Relaxed structures from a DFT study of these cases:
- an O vacancy with added NH near the interface of amorphous SiO2 on amorphous InGaZnO4 (model 2)
- an O vacancy near the interface of amorphous SiO2 on amorphous InGaZnO4 (model 2)

They can include metastable forms and reference structures, such as a clean host or a free molecule. Learned potentials proposed many of the starting structures, and made any amorphous part.

A periodic cell (Ga20HIn20NO149Si35Zn20, charge +2), relaxed in r2SCAN:
246
Lattice="11 0 0 0 11 0 0 0 26.7144" pbc="T T T"
In 8.367 5.7 0.033
O 6.995 1.43 0.126
In 0.021 9.06 0.084
Zn 9.008 1.164 0.202
O 3.536 9.072 0.169
Zn 10.738 3.514 0.587
N 7.003 4.033 0.625
H 6.229 4.679 0.789
O 6.737 6.909 0.784
Zn 5.891 0.14 0.935
O 6.834 9.483 0.921
Ga 2.565 10.541 1.111
O 9.755 10.601 1.072
Zn 2.681 7.584 1.241
O 9.791 7.926 1.389
Zn 2.361 2.567 1.679
O 3.992 6.265 1.69
O 4.248 0.074 1.806
O 9.517 2.44 1.766
O 1.469 9.204 1.834
O 1.029 4.075 1.995
O 9.133 5.387 2.075
O 1.643 0.871 2.194
Zn 10.731 6.574 2.335
In 8.476 9.258 2.326
Zn 10.547 0.786 2.467
In 7.847 3.453 2.57
In 5.724 6.75 2.64
O 3.533 3.33 2.941
O 1.515 6.861 2.917
In 2.849 5.255 3.17
O 6.603 2.027 3.439
O 7.49 7.676 3.49
Ga 4.588 10.283 3.471
O 6.761 5.122 3.647
Ga 1.635 8.614 3.649
O 8.973 10.884 3.569
O 3.549 8.779 3.719
In 0.047 3.648 3.767
Ga 8.513 5.997 3.818
O 6.396 10.203 3.778
Zn 4.798 2.406 4.014
O 0.129 1.651 4.209
Zn 1.92 0.879 4.312
O 9.129 4.064 4.38
O 4.431 6.27 4.418
O 10.094 6.731 4.42
O 3.875 0.63 4.52
Ga 7.333 0.701 4.497
O 0.896 10.042 4.633
O 1.539 4.669 5.045
Zn 10.073 0.04 5.185
Zn 6.907 8.682 5.159
Ga 5.737 5.157 5.319
Ga 3.719 7.727 5.457
O 1.792 7.804 5.532
O 4.565 3.655 5.591
O 8.67 1.327 5.704
O 5.05 9.017 5.971
Ga 2.755 3.654 6.104
In 0.24 6.347 6.133
O 6.634 6.75 6.134
O 8.389 9.57 6.064
O 6.219 0.964 6.245
O 2.287 1.847 6.192
In 9.035 3.291 6.407
O 7.04 4.238 6.394
In 4.355 0.037 6.524
Ga 1.102 9.485 6.474
O 10.99 10.997 6.92
O 3.961 6.685 7.027
O 9.538 5.332 7.104
Zn 6.136 2.718 7.247
Ga 7.732 5.816 7.319
O 2.7 9.909 7.259
Zn 7.888 0.422 7.356
Ga 0.875 1.529 7.395
O 10.864 3.051 7.432
O 10.882 8.338 7.448
Zn 5.553 7.736 7.514
Ga 9.058 8.845 7.591
O 2.795 4.116 7.875
O 7.995 2.313 8.133
O 1.058 6.097 8.178
Ga 2.957 5.967 8.361
O 8.198 7.415 8.358
O 4.423 0.652 8.575
Zn 0.032 4.502 8.731
Zn 3.365 2.521 8.842
O 8.37 10.138 8.775
O 1.692 1.471 9.047
O 5.373 3.09 8.977
O 5.41 8.784 9.033
O 7.175 5.255 9.053
Ga 0.658 7.834 9.236
In 3.521 9.731 9.183
O 2.565 7.759 9.534
Ga 8.585 2.705 9.826
O 4.149 5.761 9.803
Ga 8.701 6.175 9.821
Ga 5.646 4.672 9.92
O 0.492 9.597 10.023
O 9.969 1.518 10.093
Zn 9.805 10.58 10.055
O 9.47 4.388 10.157
O 10.317 7.08 10.228
In 6.997 8.932 10.329
In 5.265 1.335 10.453
Ga 0.694 2 10.486
O 3.69 2.674 10.808
O 1.031 3.833 10.771
O 7.33 2.14 11.088
Ga 3.696 7.089 11.131
O 3.484 10.624 11.056
O 7.871 7.119 11.18
O 6.073 10.617 11.312
O 8.701 9.742 11.523
Ga 2.72 3.947 11.63
O 5.904 4.741 11.739
In 1.556 10.128 11.736
O 5.306 7.878 11.845
Zn 10.554 4.644 11.921
O 0.902 1.119 12.065
O 2.976 5.699 12.232
In 9.643 7.964 12.256
O 2.706 8.283 12.258
In 7.574 0.374 12.497
Zn 6.931 3.393 12.668
O 10.806 6.312 12.777
In 6.687 6.408 12.782
In 4.38 9.648 12.774
Zn 1.478 7.06 13.184
O 0.306 9.056 13.285
O 2.591 3.405 13.382
O 6.147 1.861 13.47
O 8.099 4.742 13.49
O 10.353 3.484 13.598
O 9.008 0.755 13.813
O 8.178 7.569 13.825
O 2.434 10.499 13.778
In 0.948 2.094 13.878
O 5.642 10.497 14.157
In 3.456 5.053 14.27
O 5.268 6.209 14.39
Si 1.133 9.858 14.476
Si 9.176 4.114 14.566
Si 5.604 1.01 14.757
O 0.168 0.08 14.973
Si 9.521 0.008 15.122
O 2.163 6.505 15.052
O 4.138 1.516 15.23
O 8.944 9.523 15.284
O 8.296 3.041 15.402
Si 8.168 8.121 15.351
O 4.022 8.234 15.579
O 1.64 2.5 15.708
O 9.84 5.05 15.729
Si 5.293 7.229 15.692
O 1.433 8.914 15.738
O 6.597 8.14 15.771
O 6.6 1.174 16.033
Si 2.52 7.765 16.04
Si 3.156 2.404 16.145
O 3.876 3.973 16.148
O 9.191 0.808 16.472
Si 7.988 1.882 16.485
O 8.888 7.276 16.502
O 5.081 6.216 16.935
Si 9.385 5.857 17.073
Si 4.643 4.742 17.426
O 2.549 7.504 17.613
O 3.146 1.929 17.67
O 5.905 3.881 17.853
O 8.196 5.097 17.863
O 7.989 2.451 17.989
O 10.536 6.154 18.165
O 0.728 0.776 18.417
Si 7.393 3.853 18.504
O 3.62 4.836 18.642
Si 2.003 1.758 18.799
Si 2.558 7.917 19.183
O 1.394 3.182 19.257
O 9.843 9.767 19.274
O 2.965 9.457 19.432
Si 10.834 0.044 19.574
Si 10.842 6.542 19.719
O 1.107 7.537 19.755
O 2.875 1.07 19.984
O 3.624 7.046 20.007
O 7.371 3.889 20.112
Si 3.787 5.456 20.142
O 9.902 1.128 20.364
O 0.128 5.147 20.513
O 9.678 7.415 20.455
Si 2.537 10.586 20.524
Si 9.278 8.979 20.624
O 0.94 10.498 20.639
Si 1.26 3.988 20.654
O 5.259 5.264 20.704
O 2.659 4.727 21.031
O 7.688 9.03 20.997
Si 6.494 4.475 21.346
Si 9.373 0.587 21.806
O 0.983 2.859 21.783
O 7.752 0.528 21.93
O 9.805 9.975 21.86
O 3.17 10.421 21.976
O 5.859 3.282 22.235
O 7.36 5.504 22.213
Si 7.23 9.998 22.246
O 5.64 9.857 22.345
O 10.015 1.529 22.951
Si 4.378 10.597 23.007
Si 0.448 2.26 23.17
O 4.814 1.116 23.321
O 9.62 4.974 23.394
O 8.873 7.404 23.392
Si 8.272 5.888 23.484
Si 5.258 2.636 23.563
O 7.82 9.708 23.746
O 1.35 1.19 24.023
O 3.898 3.368 24.143
O 0.49 3.478 24.229
O 0.935 6.023 24.298
Si 8.877 8.668 24.402
O 3.897 9.932 24.399
Si 10.784 4.892 24.482
O 6.397 2.784 24.727
O 3.225 7.357 24.847
O 7.527 5.639 24.872
O 10.291 9.236 24.887
Si 2.052 6.382 25.41
Si 4.016 8.672 25.387
O 5.598 8.332 25.494
Si 1.156 1.25 25.638
Si 3.394 3.499 25.667
O 8.195 8.142 25.819
O 2.741 4.955 25.926
O 10.229 4.901 26.036
O 10.735 1.816 26.178
O 2.294 2.37 26.241
Si 6.279 2.837 26.338
O 1.505 10.814 26.299
O 4.661 3.053 26.627
O 1.303 7.159 26.623
Si 6.77 8.241 26.568

A periodic cell (Ga20HIn20NO149Si35Zn20), relaxed in r2SCAN:
246
Lattice="11 0 0 0 11 0 0 0 26.7144" pbc="T T T"
O 3.701 9.144 0.066
In 10.861 9.255 0.11
Zn 9.029 1.619 0.283
N 7.656 3.126 0.413
Zn 5.283 10.454 0.484
O 6.73 6.518 0.646
Zn 10.903 3.736 0.713
O 9.538 10.864 0.916
O 6.552 9.047 0.991
Zn 2.644 7.692 1.201
Ga 2.422 10.684 1.26
O 9.775 8.208 1.535
Zn 2.373 2.593 1.697
O 3.934 6.364 1.694
H 4.487 3.649 1.828
O 1.436 9.261 1.815
O 4.098 0.057 1.883
O 9.087 5.391 2.03
O 9.892 2.652 2.096
O 1.254 4.164 2.122
In 8.281 9.449 2.245
O 1.539 1.005 2.301
Zn 10.596 6.735 2.359
Zn 10.495 0.787 2.488
In 5.743 6.747 2.542
O 3.906 3.447 2.589
In 7.946 3.405 2.608
O 1.421 6.93 2.909
In 2.804 5.378 3.203
O 7.441 7.668 3.443
O 6.662 2.067 3.508
Ga 4.58 10.302 3.495
O 6.726 5.085 3.58
O 8.956 10.929 3.565
Ga 1.595 8.638 3.655
In 0.021 3.609 3.767
Ga 8.469 6.006 3.787
O 3.499 8.823 3.761
O 6.397 10.218 3.759
Zn 4.871 2.379 4.058
Zn 1.904 0.868 4.392
O 9.121 4.139 4.433
O 4.426 6.319 4.39
O 10.022 6.771 4.444
O 3.872 0.694 4.512
Ga 7.372 0.694 4.51
O 0.205 1.736 4.532
O 0.906 10.059 4.648
O 1.588 4.656 5.011
Zn 6.892 8.672 5.117
Zn 10.1 0.136 5.197
Ga 5.72 5.164 5.266
O 4.46 3.723 5.411
O 1.761 7.796 5.55
Ga 3.704 7.767 5.459
O 8.642 1.358 5.732
O 5.041 9.054 5.965
Ga 2.742 3.655 6.143
In 0.197 6.365 6.124
O 6.633 6.742 6.104
O 8.302 9.589 6.096
O 6.177 0.983 6.273
O 2.429 1.819 6.374
In 9.056 3.282 6.418
O 6.977 4.226 6.394
In 4.299 0.104 6.542
Ga 1.078 9.487 6.487
O 3.963 6.719 7.022
O 10.989 10.974 6.989
O 9.518 5.325 7.151
Zn 7.875 0.409 7.339
Zn 6.21 2.686 7.328
Ga 7.693 5.792 7.31
O 2.696 9.878 7.26
Ga 0.884 1.508 7.421
O 10.912 3.062 7.439
O 10.842 8.322 7.446
Zn 5.569 7.769 7.48
Ga 9.022 8.842 7.574
O 2.848 4.15 7.893
O 8.066 2.313 8.155
O 1.057 6.101 8.164
Ga 2.969 5.991 8.356
O 8.159 7.414 8.351
O 4.419 0.613 8.61
Zn 0.017 4.517 8.721
Zn 3.335 2.506 8.848
O 8.364 10.131 8.794
O 5.395 3.056 9.02
O 1.662 1.44 9.098
O 7.174 5.239 9.061
O 5.405 8.73 9.063
Ga 0.647 7.817 9.218
In 3.533 9.709 9.176
O 2.559 7.742 9.539
Ga 8.6 2.712 9.843
O 4.168 5.768 9.805
Ga 8.695 6.176 9.798
Ga 5.64 4.646 9.922
O 0.497 9.571 10.032
Zn 9.834 10.576 10.018
O 9.954 1.509 10.19
O 9.477 4.395 10.174
O 10.313 7.065 10.219
In 7.027 8.945 10.299
In 5.248 1.333 10.453
Ga 0.69 1.994 10.525
O 3.667 2.641 10.839
O 1.027 3.824 10.818
O 7.345 2.152 11.112
Ga 3.704 7.08 11.127
O 3.495 10.594 11.064
O 7.875 7.12 11.173
O 6.095 10.619 11.321
O 8.731 9.736 11.519
Ga 2.723 3.918 11.65
In 1.568 10.116 11.734
O 5.899 4.735 11.754
Zn 10.561 4.673 11.919
O 5.304 7.86 11.873
O 0.919 1.103 12.103
O 2.984 5.682 12.231
In 9.661 7.945 12.235
O 2.707 8.264 12.264
In 7.643 0.397 12.435
Zn 6.918 3.385 12.678
O 10.78 6.303 12.842
In 6.695 6.409 12.767
In 4.4 9.638 12.761
Zn 1.474 7.03 13.15
O 0.306 9.065 13.286
O 2.593 3.409 13.421
O 6.185 1.823 13.486
O 8.089 4.732 13.521
O 10.351 3.462 13.606
O 9.01 0.726 13.839
O 8.175 7.573 13.826
O 2.454 10.48 13.794
In 0.958 2.096 13.896
O 5.616 10.457 14.196
In 3.485 5.059 14.251
O 5.297 6.198 14.407
Si 1.148 9.844 14.473
Si 9.181 4.094 14.569
Si 5.624 0.973 14.758
O 0.185 0.06 14.998
O 2.18 6.485 15.049
Si 9.542 10.981 15.136
O 4.167 1.516 15.234
O 8.971 9.498 15.325
O 8.3 3.022 15.414
Si 8.183 8.102 15.353
O 4.04 8.215 15.6
O 1.653 2.454 15.742
O 9.859 5.008 15.747
Si 5.315 7.218 15.704
O 1.446 8.895 15.739
O 6.618 8.128 15.803
O 6.615 1.135 16.046
Si 2.531 7.743 16.025
Si 3.179 2.394 16.143
O 3.89 3.968 16.145
O 9.211 0.789 16.486
Si 8 1.852 16.483
O 8.903 7.242 16.499
O 5.11 6.204 16.951
Si 9.402 5.828 17.074
Si 4.66 4.727 17.418
O 2.551 7.462 17.599
O 3.2 1.932 17.679
O 5.919 3.86 17.851
O 8.214 5.074 17.873
O 7.999 2.422 17.991
O 10.552 6.129 18.172
O 0.774 0.773 18.404
Si 7.407 3.826 18.499
O 3.637 4.822 18.636
Si 2.053 1.746 18.799
Si 2.584 7.893 19.158
O 1.443 3.165 19.271
O 9.876 9.768 19.255
O 2.995 9.435 19.383
Si 10.876 0.036 19.553
Si 10.872 6.521 19.72
O 1.144 7.508 19.754
O 2.913 1.035 19.982
O 3.663 7.041 19.986
O 7.392 3.854 20.106
Si 3.822 5.452 20.127
O 9.981 1.124 20.374
O 9.719 7.411 20.45
O 0.164 5.126 20.518
Si 2.57 10.543 20.499
Si 9.328 8.979 20.613
O 0.975 10.452 20.599
Si 1.307 3.976 20.666
O 5.299 5.26 20.666
O 2.699 4.735 21.031
O 7.738 9.054 20.959
Si 6.526 4.473 21.332
Si 9.47 0.575 21.824
O 1.06 2.844 21.793
O 7.852 0.546 21.936
O 9.866 9.955 21.854
O 3.17 10.327 21.956
O 7.406 5.529 22.147
O 5.888 3.309 22.24
O 5.684 9.983 22.181
Si 7.279 10.026 22.207
Si 4.414 10.622 22.924
O 10.133 1.496 22.97
O 4.679 1.184 23.175
Si 0.533 2.284 23.204
O 9.598 4.95 23.416
O 8.864 7.389 23.411
Si 5.26 2.634 23.549
Si 8.259 5.88 23.472
O 7.783 9.666 23.709
O 1.454 1.282 24.107
O 0.53 3.539 24.203
O 3.97 3.45 24.172
O 0.891 6.081 24.275
O 4.109 9.906 24.33
Si 8.844 8.658 24.426
Si 10.781 4.923 24.491
O 6.397 2.623 24.692
O 3.14 7.434 24.724
O 7.446 5.593 24.808
O 10.255 9.26 24.868
Si 4.087 8.616 25.29
Si 2.003 6.478 25.38
O 5.599 8.04 25.404
Si 1.291 1.413 25.727
Si 3.543 3.679 25.709
O 8.18 8.143 25.838
O 2.741 5.07 25.897
O 10.252 4.94 26.044
O 10.938 2.053 26.323
O 2.526 2.458 26.3
Si 6.26 2.514 26.323
O 1.551 10.941 26.358
Si 6.75 7.911 26.522
O 1.29 7.275 26.585
O 6.133 0.981 26.678
O 4.876 3.459 26.654
In 8.2 5.158 26.664

A periodic cell (Ga20HIn20NO149Si35Zn20), relaxed in r2SCAN:
246
Lattice="11 0 0 0 11 0 0 0 26.7144" pbc="T T T"
O 3.691 9.095 0.076
In 10.818 9.256 0.112
Zn 8.947 1.599 0.265
N 7.609 3.11 0.421
Zn 5.231 10.444 0.505
Zn 10.833 3.699 0.732
O 6.667 6.497 0.659
H 4.149 5.813 0.819
O 9.462 10.836 0.886
O 6.512 9.022 1.024
Zn 2.576 7.787 1.205
Ga 2.332 10.781 1.335
O 3.979 6.365 1.598
O 9.785 8.189 1.555
Zn 2.405 2.694 1.755
O 1.372 9.323 1.847
O 4.04 0.077 1.886
O 9.074 5.38 2.007
O 9.836 2.61 2.133
O 1.125 4.24 2.108
O 1.446 1.103 2.331
Zn 10.666 6.697 2.319
In 8.278 9.436 2.277
Zn 10.436 0.75 2.419
In 7.899 3.389 2.624
In 5.824 6.751 2.607
O 3.685 3.516 2.842
O 1.542 6.957 2.839
In 2.762 5.311 3.294
O 6.61 2.086 3.549
O 7.505 7.678 3.484
Ga 4.58 10.336 3.499
O 6.758 5.101 3.609
O 8.972 10.946 3.568
Ga 1.603 8.657 3.675
O 3.525 8.82 3.691
O 6.404 10.23 3.746
In 0.008 3.582 3.772
Ga 8.542 5.981 3.79
Zn 4.795 2.486 4.007
O 4.453 6.348 4.312
Zn 1.913 0.925 4.395
O 9.121 4.143 4.433
O 10.132 6.734 4.374
O 3.863 0.709 4.521
Ga 7.343 0.722 4.544
O 0.93 10.1 4.65
O 0.277 1.834 4.753
O 1.565 4.696 5.105
Zn 6.892 8.699 5.141
Zn 10.121 0.198 5.193
Ga 5.743 5.179 5.293
Ga 3.716 7.786 5.423
O 1.776 7.818 5.511
O 4.524 3.752 5.56
O 8.645 1.39 5.729
O 5.03 9.07 5.941
In 0.227 6.349 6.131
O 6.619 6.761 6.118
O 8.311 9.603 6.097
Ga 2.768 3.693 6.198
O 6.192 0.972 6.285
In 9.089 3.306 6.446
O 7.031 4.251 6.396
In 4.285 0.15 6.548
O 2.508 1.852 6.464
Ga 1.082 9.52 6.491
O 3.955 6.706 6.971
O 10.993 10.996 6.997
O 9.533 5.365 7.107
Zn 6.203 2.72 7.288
Ga 7.719 5.82 7.309
O 2.707 9.882 7.26
Zn 7.89 0.434 7.352
Ga 0.895 1.534 7.411
O 10.86 8.339 7.432
O 10.909 3.076 7.525
Zn 5.542 7.781 7.474
Ga 9.039 8.858 7.573
O 2.798 4.178 7.962
O 8.064 2.324 8.159
O 1.068 6.136 8.181
Ga 2.985 6.029 8.361
O 8.182 7.43 8.358
O 4.436 0.619 8.62
Zn 3.335 2.498 8.847
Zn 0.165 4.496 8.812
O 8.376 10.142 8.795
O 5.396 3.078 8.996
O 1.664 1.425 9.104
O 7.207 5.244 9.057
O 5.411 8.74 9.055
Ga 0.657 7.833 9.215
In 3.541 9.729 9.18
O 2.578 7.758 9.536
Ga 8.614 2.73 9.839
O 4.22 5.817 9.781
Ga 8.723 6.178 9.798
Ga 5.663 4.66 9.906
O 0.51 9.582 10.03
Zn 9.842 10.579 10.021
O 9.945 1.51 10.222
O 9.493 4.403 10.193
O 10.331 7.08 10.228
In 7.038 8.945 10.292
In 5.285 1.358 10.436
Ga 0.69 1.978 10.523
O 3.686 2.641 10.839
O 1.032 3.824 10.795
O 7.349 2.165 11.107
Ga 3.726 7.09 11.124
O 3.498 10.595 11.071
O 7.889 7.12 11.172
O 6.106 10.629 11.31
O 8.739 9.735 11.52
Ga 2.732 3.912 11.641
O 5.909 4.741 11.743
In 1.576 10.114 11.739
Zn 10.553 4.663 11.933
O 5.322 7.872 11.873
O 0.927 1.103 12.107
O 3.002 5.677 12.21
In 9.668 7.943 12.238
O 2.72 8.26 12.267
In 7.657 0.404 12.424
Zn 6.914 3.388 12.677
O 10.788 6.297 12.847
In 6.703 6.411 12.763
In 4.412 9.647 12.754
Zn 1.483 7.026 13.138
O 0.312 9.062 13.286
O 2.577 3.416 13.412
O 6.193 1.823 13.489
O 8.087 4.727 13.53
O 10.347 3.455 13.613
O 9.008 0.717 13.847
O 8.183 7.566 13.83
O 2.455 10.479 13.8
In 0.956 2.089 13.901
In 3.487 5.055 14.241
O 5.617 10.455 14.199
O 5.296 6.196 14.403
Si 1.149 9.838 14.476
Si 9.176 4.086 14.577
Si 5.627 0.972 14.758
O 0.184 0.052 15.005
O 2.183 6.477 15.043
Si 9.541 10.972 15.143
O 4.169 1.515 15.234
O 8.976 9.487 15.337
O 8.298 3.013 15.423
Si 8.184 8.093 15.358
O 4.04 8.207 15.611
O 1.653 2.449 15.743
Si 5.315 7.21 15.704
O 1.445 8.885 15.74
O 9.853 4.998 15.758
O 6.617 8.121 15.802
Si 2.529 7.732 16.025
O 6.612 1.129 16.052
Si 3.179 2.387 16.145
O 3.888 3.961 16.145
O 9.209 0.78 16.494
Si 7.998 1.843 16.489
O 8.894 7.23 16.51
O 5.115 6.192 16.95
Si 9.391 5.816 17.084
Si 4.656 4.719 17.418
O 2.539 7.445 17.599
O 3.192 1.921 17.682
O 5.908 3.847 17.863
O 8.202 5.062 17.885
O 7.992 2.411 17.999
O 10.54 6.113 18.185
O 0.764 0.758 18.409
Si 7.396 3.812 18.509
O 3.624 4.816 18.631
Si 2.046 1.73 18.801
Si 2.57 7.878 19.157
O 1.433 3.147 19.28
O 9.864 9.751 19.262
O 2.978 9.421 19.382
Si 10.863 0.022 19.555
Si 10.862 6.505 19.731
O 1.131 7.495 19.758
O 2.904 1.016 19.986
O 3.648 7.03 19.989
O 7.379 3.836 20.118
Si 3.811 5.44 20.124
O 9.964 1.108 20.375
O 0.158 5.111 20.529
O 9.709 7.395 20.464
Si 2.555 10.525 20.501
Si 9.315 8.963 20.62
O 0.96 10.44 20.605
Si 1.301 3.959 20.673
O 5.29 5.253 20.658
O 2.694 4.718 21.032
O 7.725 9.035 20.968
Si 6.503 4.456 21.337
Si 9.453 0.56 21.824
O 1.054 2.829 21.805
O 7.835 0.528 21.941
O 9.851 9.941 21.861
O 3.152 10.297 21.96
O 5.846 3.3 22.243
O 7.376 5.507 22.166
O 5.667 9.965 22.187
Si 7.261 10.009 22.213
Si 4.394 10.604 22.926
O 10.113 1.485 22.968
O 4.646 1.168 23.165
Si 0.515 2.265 23.21
O 9.573 4.934 23.425
O 8.831 7.369 23.431
Si 5.217 2.62 23.55
Si 8.231 5.858 23.489
O 7.757 9.65 23.72
O 1.42 1.261 24.128
O 3.908 3.424 24.161
O 0.508 3.519 24.214
O 0.879 6.046 24.287
O 4.099 9.897 24.341
Si 8.812 8.64 24.441
Si 10.753 4.899 24.501
O 6.35 2.604 24.696
O 3.113 7.432 24.715
O 7.419 5.578 24.828
O 10.229 9.236 24.871
Si 4.071 8.601 25.29
Si 1.983 6.475 25.38
O 5.579 8.01 25.406
Si 1.239 1.418 25.745
Si 3.504 3.654 25.705
O 2.783 5.1 25.93
O 8.15 8.134 25.863
O 10.222 4.922 26.048
O 10.864 2.029 26.322
O 2.453 2.484 26.314
Si 6.203 2.504 26.332
O 1.519 10.954 26.395
Si 6.717 7.902 26.541
O 4.835 3.456 26.628
O 1.269 7.268 26.587
O 6.09 0.964 26.681
In 8.173 5.137 26.68

A periodic cell (Ga20HIn20NO149Si35Zn20), relaxed in r2SCAN:
246
Lattice="11 0 0 0 11 0 0 0 26.7144" pbc="T T T"
O 3.645 9.097 0.043
In 8.767 6.164 0.145
In 10.927 9.17 0.062
N 7.607 2.869 0.248
Zn 9.033 1.415 0.273
Zn 5.142 10.475 0.454
Zn 10.861 3.596 0.685
O 6.729 6.638 0.691
O 6.528 9.18 0.943
O 9.567 10.664 0.932
Zn 2.638 7.669 1.211
O 9.685 7.866 1.275
Ga 2.327 10.687 1.307
O 3.928 6.363 1.685
Zn 2.431 2.616 1.752
O 1.361 9.223 1.835
O 4.023 0.022 1.896
O 9.778 2.552 2.037
O 1.128 4.164 2.075
O 9.077 5.329 2.071
In 8.278 9.355 2.22
O 1.473 1.024 2.274
In 7.883 3.415 2.476
Zn 10.659 6.716 2.502
Zn 10.472 0.748 2.56
In 5.721 6.672 2.571
O 3.659 3.411 2.908
O 1.482 6.909 2.938
In 2.822 5.288 3.17
O 6.65 2.063 3.447
O 7.468 7.644 3.417
Ga 4.577 10.292 3.502
O 8.951 10.83 3.546
O 6.739 5.054 3.591
In 0.012 3.56 3.741
Ga 1.645 8.615 3.7
O 6.393 10.201 3.75
O 3.533 8.784 3.754
Ga 8.469 5.944 3.85
Zn 4.838 2.423 4.021
Zn 1.905 0.893 4.411
O 9.134 4.122 4.419
O 4.443 6.266 4.408
O 10.029 6.774 4.439
O 3.87 0.662 4.53
Ga 7.355 0.698 4.474
O 0.152 1.677 4.485
O 0.925 10.038 4.659
O 1.54 4.653 5.069
Zn 6.918 8.67 5.111
Zn 10.063 0.05 5.224
Ga 5.734 5.135 5.303
Ga 3.739 7.723 5.466
O 4.564 3.654 5.608
O 1.797 7.777 5.566
O 8.637 1.334 5.691
O 5.066 9.021 5.967
Ga 2.76 3.648 6.14
In 0.255 6.312 6.116
O 6.673 6.732 6.09
O 8.359 9.565 6.074
O 6.191 0.961 6.252
O 2.39 1.819 6.342
In 9.06 3.254 6.403
O 7.047 4.23 6.391
In 4.321 0.078 6.536
Ga 1.098 9.477 6.503
O 3.999 6.686 7.037
O 10.996 10.957 6.996
O 9.562 5.319 7.127
Zn 7.864 0.412 7.33
Zn 6.157 2.708 7.261
Ga 7.741 5.792 7.308
O 2.716 9.869 7.269
Ga 0.882 1.497 7.431
O 10.869 8.309 7.45
O 10.88 3.027 7.468
Zn 5.601 7.751 7.487
Ga 9.053 8.836 7.576
O 2.813 4.131 7.906
O 8.046 2.297 8.137
O 1.076 6.1 8.188
O 8.187 7.407 8.346
Ga 2.983 5.968 8.366
O 4.431 0.613 8.602
Zn 0.019 4.515 8.704
O 8.37 10.127 8.78
Zn 3.34 2.504 8.856
O 5.404 3.065 8.998
O 1.67 1.431 9.104
O 7.192 5.244 9.056
O 5.426 8.731 9.059
Ga 0.662 7.809 9.225
In 3.551 9.708 9.184
O 2.578 7.746 9.552
Ga 8.604 2.708 9.816
O 4.181 5.764 9.812
Ga 8.706 6.177 9.808
Ga 5.657 4.646 9.915
O 0.502 9.567 10.034
Zn 9.84 10.573 10.008
O 9.954 1.506 10.187
O 9.486 4.39 10.167
O 10.321 7.068 10.229
In 7.036 8.955 10.306
In 5.282 1.347 10.429
Ga 0.69 1.99 10.526
O 3.692 2.641 10.841
O 1.036 3.813 10.836
O 7.355 2.159 11.104
Ga 3.71 7.083 11.132
O 3.499 10.59 11.069
O 7.882 7.127 11.178
O 6.102 10.631 11.324
O 8.737 9.744 11.518
Ga 2.738 3.91 11.652
O 5.919 4.742 11.748
In 1.571 10.115 11.736
Zn 10.566 4.666 11.922
O 5.309 7.868 11.88
O 0.916 1.102 12.108
O 2.993 5.678 12.231
In 9.668 7.95 12.238
O 2.711 8.264 12.278
In 7.655 0.409 12.436
Zn 6.928 3.39 12.676
O 10.778 6.3 12.846
In 6.702 6.415 12.772
In 4.404 9.649 12.767
Zn 1.478 7.018 13.138
O 0.3 9.076 13.286
O 2.613 3.401 13.425
O 6.208 1.833 13.501
O 8.092 4.731 13.537
O 10.354 3.46 13.623
O 8.181 7.583 13.834
O 2.448 10.49 13.803
O 9.001 0.729 13.864
In 0.971 2.095 13.901
O 5.61 10.472 14.21
In 3.497 5.056 14.251
O 5.304 6.198 14.416
Si 1.14 9.847 14.477
Si 9.184 4.095 14.585
Si 5.635 0.988 14.772
O 0.182 0.061 15.017
O 2.178 6.474 15.032
O 4.181 1.542 15.248
Si 9.538 10.989 15.161
Si 8.181 8.109 15.363
O 8.972 9.503 15.354
O 8.308 3.034 15.451
O 4.032 8.209 15.604
O 1.662 2.467 15.748
Si 5.316 7.223 15.709
O 1.439 8.885 15.734
O 9.86 5.017 15.759
O 6.612 8.143 15.8
Si 2.521 7.729 16.011
O 6.618 1.148 16.069
Si 3.186 2.412 16.156
O 3.89 3.989 16.172
O 9.21 0.798 16.514
Si 8 1.865 16.517
O 8.882 7.24 16.515
O 5.127 6.216 16.965
Si 9.397 5.831 17.086
Si 4.67 4.745 17.441
O 2.529 7.418 17.581
O 3.201 1.953 17.694
O 5.924 3.872 17.881
O 8.224 5.076 17.906
O 7.992 2.431 18.033
O 10.553 6.133 18.178
O 0.758 0.821 18.398
Si 7.405 3.841 18.542
O 3.67 4.848 18.678
Si 2.05 1.773 18.808
Si 2.559 7.903 19.122
O 9.849 9.795 19.224
O 1.462 3.196 19.294
O 2.949 9.459 19.285
Si 10.853 0.062 19.524
Si 10.866 6.536 19.722
O 1.124 7.54 19.743
O 2.895 1.036 19.988
O 3.64 7.091 19.984
O 7.372 3.913 20.155
Si 3.839 5.509 20.157
O 9.958 1.141 20.359
O 9.7 7.429 20.436
Si 2.541 10.528 20.444
O 0.178 5.155 20.535
Si 9.308 8.998 20.578
O 0.946 10.456 20.563
Si 1.328 4.009 20.688
O 5.324 5.391 20.719
O 7.716 9.073 20.927
O 2.718 4.774 21.056
Si 6.438 4.439 21.38
Si 9.453 0.585 21.806
O 1.071 2.871 21.812
O 9.845 9.964 21.829
O 7.834 0.555 21.93
O 3.15 10.219 21.88
O 5.625 3.226 22.062
O 5.667 9.981 22.195
Si 7.257 10.035 22.182
O 7.25 5.284 22.469
O 10.126 1.5 22.95
Si 4.345 10.572 22.887
O 4.526 1.14 23.133
Si 0.54 2.261 23.202
Si 5.089 2.608 23.442
O 9.629 4.886 23.423
O 8.728 7.283 23.444
Si 8.255 5.733 23.65
O 7.786 9.65 23.673
O 1.429 1.215 24.09
O 3.815 3.411 24.111
O 0.56 3.486 24.245
O 0.883 6.059 24.244
O 4.006 9.866 24.287
Si 8.793 8.603 24.382
O 6.3 2.673 24.513
Si 10.812 4.874 24.5
O 3.118 7.384 24.69
O 10.23 9.108 24.843
O 7.752 5.482 25.146
Si 4.014 8.595 25.26
Si 1.985 6.443 25.362
O 5.543 8.047 25.362
Si 1.254 1.35 25.712
Si 3.462 3.631 25.677
O 8.086 8.154 25.82
O 2.694 5.04 25.896
Si 6.128 2.43 26.129
O 10.355 4.935 26.078
O 5.906 0.891 26.344
O 10.856 1.935 26.269
O 2.443 2.424 26.295
O 1.521 10.875 26.35
H 7.994 3.634 26.398
O 4.826 3.4 26.539
Si 6.628 8 26.533
O 1.282 7.28 26.556
